Relaxed surfaces of VTcSi4 (P21/m)

Miller indices refer to the conventional cell with roughly a = 6.0 Å, b = 3.3 Å, c = 8.2 Å, beta = 90.1°. A slab's termination, or an adsorbate's site, needn't be the most stable one. Unless it was free, the lattice is the bulk crystal's, which may come from another functional.

A (102) slab (32 Si, 8 Tc and 8 V atoms), relaxed in r2SCAN:
48
Lattice="3.277 0 0 0 14.4885 0 0 0 27.6661" pbc="T T F"
Si 2.458 11.126 7.695
Si 0.819 0.119 7.882
Si 0.819 6.787 7.868
Si 0.819 3.849 8.081
Tc 2.458 1.998 8.521
V 0.819 9.357 8.467
V 2.458 5.246 9.127
Tc 0.819 12.39 9.117
Si 2.458 7.711 9.368
Si 2.458 14.174 9.879
Si 2.458 10.524 10
Si 0.819 1.555 10.299
Si 2.458 3.373 10.631
Si 0.819 5.209 11.013
Si 0.819 8.835 11.01
Si 0.819 11.698 11.474
Tc 2.458 6.988 11.84
V 0.819 14.195 11.822
Tc 0.819 2.876 12.437
V 2.458 10.158 12.508
Si 2.458 12.673 12.862
Si 2.458 0.983 13.227
Si 2.458 4.68 13.242
Si 0.819 6.505 13.645
Si 2.458 8.28 14.021
Si 0.819 10.106 14.424
Si 0.819 13.802 14.439
Si 0.819 2.112 14.804
V 0.819 4.628 15.158
Tc 2.458 11.909 15.229
V 2.458 0.591 15.844
Tc 0.819 7.797 15.826
Si 2.458 3.087 16.192
Si 2.458 5.95 16.656
Si 2.458 9.577 16.653
Si 0.819 11.413 17.035
Si 2.458 13.23 17.367
Si 0.819 4.261 17.666
Si 0.819 0.611 17.787
Si 0.819 7.075 18.298
Tc 2.458 2.395 18.55
V 0.819 9.539 18.539
Tc 0.819 12.788 19.145
V 2.458 5.428 19.199
Si 2.458 10.937 19.585
Si 2.458 0.177 19.785
Si 2.458 7.998 19.798
Si 0.819 3.659 19.971

A (10-2) slab (64 Si, 16 Tc and 16 V atoms), relaxed in r2SCAN:
96
Lattice="6.554 0 0 0 14.4454 0 0 0 27.6456" pbc="T T F"
Si 2.462 5.87 7.315
Si 5.739 8.176 7.587
Si 0.643 4.518 7.836
Si 4.28 4.518 7.837
Si 0.813 12.4 7.821
Si 4.11 12.4 7.821
Si 0.844 0.9 8.044
Si 4.08 0.9 8.045
V 5.739 2.669 8.372
V 2.462 2.755 8.38
Tc 0.755 9.936 8.519
Tc 4.169 9.936 8.519
V 0.803 6.819 9.007
V 4.121 6.819 9.007
Tc 2.461 13.931 9.122
Tc 5.739 13.935 9.116
Si 2.462 11.463 9.396
Si 5.739 11.486 9.447
Si 2.461 5.023 9.727
Si 5.739 5.116 9.748
Si 2.462 8.597 9.712
Si 5.739 8.624 9.924
Si 0.812 3.144 10.179
Si 4.111 3.144 10.18
Si 2.462 1.488 10.591
Si 5.738 1.467 10.611
Si 0.837 10.45 11.012
Si 4.087 10.451 11.012
Si 0.826 14.012 11.127
Si 4.097 14.012 11.128
Si 0.856 7.526 11.321
Si 4.068 7.527 11.322
Tc 0.818 5.056 11.776
Tc 4.105 5.056 11.775
V 2.461 12.221 11.772
V 5.739 12.223 11.785
V 0.824 1.884 12.401
V 4.099 1.884 12.402
Tc 2.461 9.039 12.445
Tc 5.739 9.038 12.453
Si 2.461 6.553 12.884
Si 5.74 6.571 12.869
Si 2.461 0.087 13.094
Si 5.74 0.084 13.095
Si 2.466 3.655 13.139
Si 5.734 3.652 13.143
Si 0.825 12.643 13.579
Si 4.098 12.641 13.577
Si 2.46 10.989 13.997
Si 5.741 10.99 14
Si 0.819 5.531 14.437
Si 4.105 5.534 14.433
Si 0.824 9.099 14.483
Si 4.099 9.102 14.481
Si 0.824 2.633 14.692
Si 4.099 2.615 14.708
Tc 0.824 0.147 15.131
Tc 4.1 0.148 15.124
V 2.461 7.302 15.176
V 5.74 7.302 15.175
Tc 2.467 4.13 15.801
Tc 5.733 4.129 15.801
V 0.824 11.411 15.805
V 4.1 11.408 15.792
Si 2.429 1.66 16.255
Si 5.771 1.659 16.255
Si 2.459 9.619 16.45
Si 5.742 9.619 16.449
Si 2.448 13.181 16.565
Si 5.752 13.18 16.564
Si 0.823 7.698 16.986
Si 4.101 7.719 16.965
Si 2.472 6.042 17.397
Si 5.728 6.042 17.397
Si 4.1 0.562 17.652
Si 4.1 4.07 17.829
Si 0.824 4.163 17.849
Si 0.823 0.588 17.864
Si 4.1 12.145 18.129
Si 0.823 12.168 18.181
Tc 0.823 9.7 18.455
Tc 4.1 9.696 18.461
V 2.482 2.367 18.569
V 5.718 2.367 18.569
Tc 2.53 13.696 19.057
Tc 5.67 13.696 19.057
V 0.823 6.431 19.196
V 4.1 6.517 19.205
Si 2.441 8.286 19.532
Si 5.759 8.286 19.531
Si 2.642 4.668 19.74
Si 5.559 4.668 19.74
Si 2.472 11.231 19.755
Si 5.729 11.231 19.755
Si 4.1 1.01 19.99
Si 0.823 3.316 20.262

A (100) slab (16 Si, 4 Tc and 4 V atoms), relaxed in r2SCAN:
24
Lattice="3.277 0 0 0 8.1728 0 0 0 25.8051" pbc="T T F"
Si 2.458 5.056 7.403
Si 2.458 0.329 7.647
V 2.458 2.685 8.486
Tc 0.819 6.799 8.48
Si 0.819 4.42 9.09
Si 0.819 1.03 9.454
Si 2.458 7.12 10.328
Si 2.458 3.793 10.723
Tc 2.458 1.42 11.44
V 0.819 5.513 11.408
Si 0.819 7.836 12.06
Si 0.819 3.131 12.54
Si 2.458 5.061 13.265
Si 2.458 0.355 13.745
V 2.458 2.678 14.397
Tc 0.819 6.772 14.365
Si 0.819 4.399 15.082
Si 0.819 1.071 15.477
Si 2.458 7.162 16.351
Si 2.458 3.772 16.716
Tc 2.458 1.393 17.325
V 0.819 5.507 17.319
Si 0.819 7.863 18.158
Si 0.819 3.135 18.402

A (101) slab (24 Si, 6 Tc and 6 V atoms), relaxed in r2SCAN:
36
Lattice="3.277 0 0 0 10.1356 0 0 0 28.2838" pbc="T T F"
Si 2.458 3.811 7.189
V 0.819 1.913 7.38
Si 2.458 0.087 7.622
Si 0.819 7.04 8.554
Tc 0.819 4.546 8.969
Si 2.458 2.484 9.179
Si 0.819 0.537 9.52
Tc 2.458 8.617 9.68
Si 2.458 5.952 10.263
Si 0.819 3.095 10.947
Si 0.819 7.593 11.244
V 2.458 1.298 11.405
V 0.819 5.335 12.098
Si 2.458 9.154 12.168
Si 2.458 3.548 12.58
Si 0.819 0.606 13.186
Tc 0.819 8.104 13.729
Si 2.458 6.056 13.847
Si 0.819 4.08 14.437
Tc 2.458 2.031 14.555
Si 2.458 9.529 15.098
Si 0.819 6.588 15.703
Si 0.819 0.982 16.116
V 2.458 4.8 16.186
V 0.819 8.838 16.879
Si 2.458 2.542 17.04
Si 2.458 7.041 17.337
Si 0.819 4.184 18.021
Tc 0.819 1.518 18.604
Si 2.458 9.598 18.763
Si 0.819 7.652 19.105
Tc 2.458 5.59 19.315
Si 2.458 3.095 19.73
Si 0.819 10.048 20.662
V 2.458 8.223 20.904
Si 0.819 6.324 21.095

A (210) slab (40 Si, 10 Tc and 10 V atoms), relaxed in r2SCAN:
60
Lattice="8.1728 0 0 0.0191 8.8645 0 0 0 24.5261" pbc="T T F"
V 2.652 3.665 7.37
Tc 1.393 8.069 7.458
Si 3.006 1.166 7.61
Si 0.965 5.615 7.615
Si 7.843 0.926 7.707
Si 0.21 3.251 7.665
Si 3.802 7.65 7.7
Si 4.461 5.296 7.782
Si 5.102 2.893 8.192
Si 7.196 7.332 8.165
V 5.506 0.438 8.471
Tc 6.749 4.865 8.577
Tc 1.391 1.672 9.534
V 2.698 6.077 9.486
Si 3.129 3.588 9.766
Si 1.072 8.029 9.812
Si 3.758 1.158 10.001
Si 0.384 5.624 10.018
Si 4.409 7.742 10.046
Si 7.835 3.298 10.092
Si 7.17 0.898 10.247
Si 5.036 5.307 10.324
V 5.517 2.804 10.646
Tc 6.778 7.262 10.66
Tc 1.415 4.056 11.705
V 2.68 8.482 11.701
Si 1.035 1.555 12.023
Si 3.145 6.003 11.987
Si 3.785 3.571 12.228
Si 0.364 8.027 12.195
Si 4.388 1.275 12.298
Si 7.828 5.684 12.331
Si 7.138 3.291 12.503
Si 5.047 7.707 12.54
Tc 6.758 0.79 12.821
V 5.512 5.228 12.825
V 2.656 2.042 13.88
Tc 1.414 6.448 13.866
Si 3.156 8.403 14.202
Si 1.003 3.948 14.279
Si 0.337 1.548 14.434
Si 4.415 3.688 14.525
Si 3.783 5.968 14.48
Si 7.808 8.086 14.508
Si 7.119 5.681 14.714
Si 5.044 1.257 14.76
Tc 6.782 3.174 14.993
V 5.494 7.633 15.04
Tc 1.443 8.846 15.949
V 2.667 4.408 16.055
Si 3.071 1.953 16.334
Si 0.996 6.378 16.362
Si 3.731 8.414 16.744
Si 0.33 3.92 16.819
Si 4.39 6.06 16.826
Si 7.963 1.595 16.861
Si 5.167 3.679 16.916
Si 7.227 8.095 16.911
Tc 6.799 5.641 17.069
V 5.521 1.181 17.156
